Relaxed structures from a DFT study of these cases:
- V (Im-3m)
- pseudomorphic V on fcc Co(100)

They can include metastable forms and reference structures, such as a clean host or a free molecule. Learned potentials proposed many of the starting structures, and made any amorphous part.

Whole layers (Co9V, net moment 16.3 μB), relaxed in r2SCAN+rVV10 with the first 2 atoms held:
10
Lattice="2.4772 0 0 0 2.4772 0 0 0 36" pbc="T T F"
Co 0 0 2
Co 1.239 1.239 3.752
Co 0 0 5.505
Co 1.239 1.239 7.259
Co 0 0 9.007
Co 1.239 1.239 10.756
Co 0 0 12.511
Co 1.239 1.239 14.261
Co 0 0 15.986
V 1.239 1.239 17.874

Whole layers (Co9V, net moment 14.1 μB), relaxed in PBEsol with the first 2 atoms held:
10
Lattice="2.4512 0 0 0 2.4512 0 0 0 35.6227" pbc="T T F"
Co 0 0 1.979
Co 1.226 1.226 3.712
Co 0 0 5.453
Co 1.226 1.226 7.184
Co 0 0 8.918
Co 1.226 1.226 10.654
Co 0 0 12.378
Co 1.226 1.226 14.134
Co 0 0 15.816
V 1.226 1.226 17.655

Whole layers (Co9V, net moment 14.3 μB), relaxed in rev-vdW-DF2 with the first 2 atoms held:
10
Lattice="2.473 0 0 0 2.473 0 0 0 35.9384" pbc="T T F"
Co 0 0 1.997
Co 1.236 1.236 3.745
Co 0 0 5.502
Co 1.236 1.236 7.249
Co 0 0 8.998
Co 1.236 1.236 10.75
Co 0 0 12.489
Co 1.236 1.236 14.261
Co 0 0 15.958
V 1.236 1.236 17.812

Whole layers (Co9V, net moment 15 μB), relaxed in RPBE with the first 2 atoms held:
10
Lattice="2.5149 0 0 0 2.5149 0 0 0 36.5476" pbc="T T F"
Co 0 0 2.03
Co 1.257 1.257 3.809
Co 0 0 5.595
Co 1.258 1.258 7.372
Co 0 0 9.15
Co 1.258 1.258 10.929
Co 0 0 12.697
Co 1.258 1.258 14.5
Co 0 0 16.222
V 1.258 1.258 18.103

Whole layers (Co9V2, net moment 16 μB), relaxed in r2SCAN+rVV10 with the first 2 atoms held:
11
Lattice="2.4772 0 0 0 2.4772 0 0 0 36" pbc="T T F"
Co 0 0 2
Co 1.239 1.239 3.752
Co 0 0 5.505
Co 1.239 1.239 7.259
Co 0 0 9.008
Co 1.239 1.239 10.758
Co 0 0 12.514
Co 1.239 1.239 14.263
Co 0 0 15.982
V 1.239 1.239 17.946
V 0 0 20.01

Whole layers (Co9V2, net moment 14.1 μB), relaxed in PBEsol with the first 2 atoms held:
11
Lattice="2.4512 0 0 0 2.4512 0 0 0 35.6227" pbc="T T F"
Co 0 0 1.979
Co 1.226 1.226 3.712
Co 0 0 5.453
Co 1.226 1.226 7.184
Co 0 0 8.917
Co 1.226 1.226 10.653
Co 0 0 12.377
Co 1.226 1.226 14.139
Co 0.001 0.001 15.816
V 1.226 1.226 17.727
V 0.001 0.001 19.783

Whole layers (Co9V2, net moment 14.3 μB), relaxed in rev-vdW-DF2 with the first 2 atoms held:
11
Lattice="2.473 0 0 0 2.473 0 0 0 35.9384" pbc="T T F"
Co 0 0 1.997
Co 1.236 1.236 3.745
Co 0 0 5.502
Co 1.236 1.236 7.248
Co 0 0 8.997
Co 1.236 1.236 10.749
Co 0 0 12.488
Co 1.236 1.236 14.265
Co 0 0 15.957
V 1.236 1.236 17.88
V 0 0 19.948

Whole layers (Co9V2, net moment 14.9 μB), relaxed in RPBE with the first 2 atoms held:
11
Lattice="2.5149 0 0 0 2.5149 0 0 0 36.5476" pbc="T T F"
Co 0 0 2.03
Co 1.257 1.257 3.809
Co 0 0 5.595
Co 1.257 1.257 7.373
Co 0 0 9.15
Co 1.257 1.257 10.929
Co 0 0 12.699
Co 1.257 1.257 14.504
Co 0 0 16.223
V 1.258 1.258 18.186
V 0 0 20.267

Whole layers (Co9V3, net moment 16.6 μB), relaxed in r2SCAN+rVV10 with the first 2 atoms held:
12
Lattice="2.4772 0 0 0 2.4772 0 0 0 36" pbc="T T F"
Co 0 0 2
Co 1.239 1.239 3.752
Co 0 0 5.505
Co 1.239 1.239 7.26
Co 0 0 9.009
Co 1.239 1.239 10.757
Co 0 0 12.513
Co 1.239 1.239 14.26
Co 0 0 15.976
V 1.239 1.239 17.948
V 0 0 20.116
V 1.239 1.239 22.234

Whole layers (Co9V3, net moment 14.2 μB), relaxed in PBEsol with the first 2 atoms held:
12
Lattice="2.4512 0 0 0 2.4512 0 0 0 35.6227" pbc="T T F"
Co 0 0 1.979
Co 1.226 1.226 3.712
Co 0 0 5.452
Co 1.226 1.226 7.183
Co 0 0 8.915
Co 1.226 1.226 10.652
Co 0 0 12.373
Co 1.226 1.226 14.134
Co 0 0 15.801
V 1.226 1.226 17.727
V 0 0 19.898
V 1.226 1.226 22.009

Whole layers (Co9V3, net moment 14.4 μB), relaxed in rev-vdW-DF2 with the first 2 atoms held:
12
Lattice="2.473 0 0 0 2.473 0 0 0 35.9384" pbc="T T F"
Co 0 0 1.997
Co 1.236 1.236 3.745
Co 0 0 5.502
Co 1.236 1.236 7.249
Co 0 0 8.997
Co 1.236 1.236 10.749
Co 0 0 12.487
Co 1.236 1.236 14.264
Co 0 0 15.947
V 1.236 1.236 17.888
V 0 0 20.064
V 1.237 1.237 22.187

Whole layers (Co9V3, net moment 15.1 μB), relaxed in RPBE with the first 2 atoms held:
12
Lattice="2.5149 0 0 0 2.5149 0 0 0 36.5476" pbc="T T F"
Co 0 0 2.03
Co 1.257 1.257 3.809
Co 0 0 5.595
Co 1.257 1.257 7.373
Co 0 0 9.151
Co 1.257 1.257 10.93
Co 0 0 12.701
Co 1.257 1.257 14.503
Co 0 0 16.214
V 1.257 1.257 18.193
V 0 0 20.391
V 1.257 1.257 22.525

Whole layers (Co9V, net moment 13.1 μB), relaxed in r2SCAN+rVV10 with the first 2 atoms held:
10
Lattice="2.4772 0 0 0 2.4772 0 0 0 36" pbc="T T F"
Co 0 0 2
Co 1.239 1.239 3.752
Co 0 0 5.506
Co 1.239 1.239 7.259
Co 0 0 9.006
Co 1.239 1.239 10.76
Co 0 0 12.512
Co 1.239 1.239 14.236
V 0 0 16.159
Co 1.239 1.239 18.008

Whole layers (Co9V, net moment 11.6 μB), relaxed in PBEsol with the first 2 atoms held:
10
Lattice="2.4512 0 0 0 2.4512 0 0 0 35.6227" pbc="T T F"
Co 0 0 1.979
Co 1.226 1.226 3.712
Co 0 0 5.452
Co 1.226 1.226 7.181
Co 0 0 8.919
Co 1.226 1.226 10.637
Co 0 0 12.397
Co 1.226 1.226 14.078
V 0 0 15.936
Co 1.226 1.226 17.674

Whole layers (Co9V, net moment 11.7 μB), relaxed in rev-vdW-DF2 with the first 2 atoms held:
10
Lattice="2.473 0 0 0 2.473 0 0 0 35.9384" pbc="T T F"
Co 0 0 1.997
Co 1.236 1.236 3.745
Co 0 0 5.502
Co 1.236 1.236 7.247
Co 0 0 9.002
Co 1.236 1.236 10.737
Co 0 0 12.514
Co 1.236 1.236 14.211
V 0 0 16.082
Co 1.236 1.236 17.84

Whole layers (Co9V, net moment 12 μB), relaxed in RPBE with the first 2 atoms held:
10
Lattice="2.5149 0 0 0 2.5149 0 0 0 36.5476" pbc="T T F"
Co 0 0 2.03
Co 1.257 1.257 3.809
Co 0 0 5.595
Co 1.257 1.257 7.371
Co 0 0 9.152
Co 1.257 1.257 10.917
Co 0 0 12.721
Co 1.257 1.257 14.443
V 0 0 16.344
Co 1.257 1.257 18.166
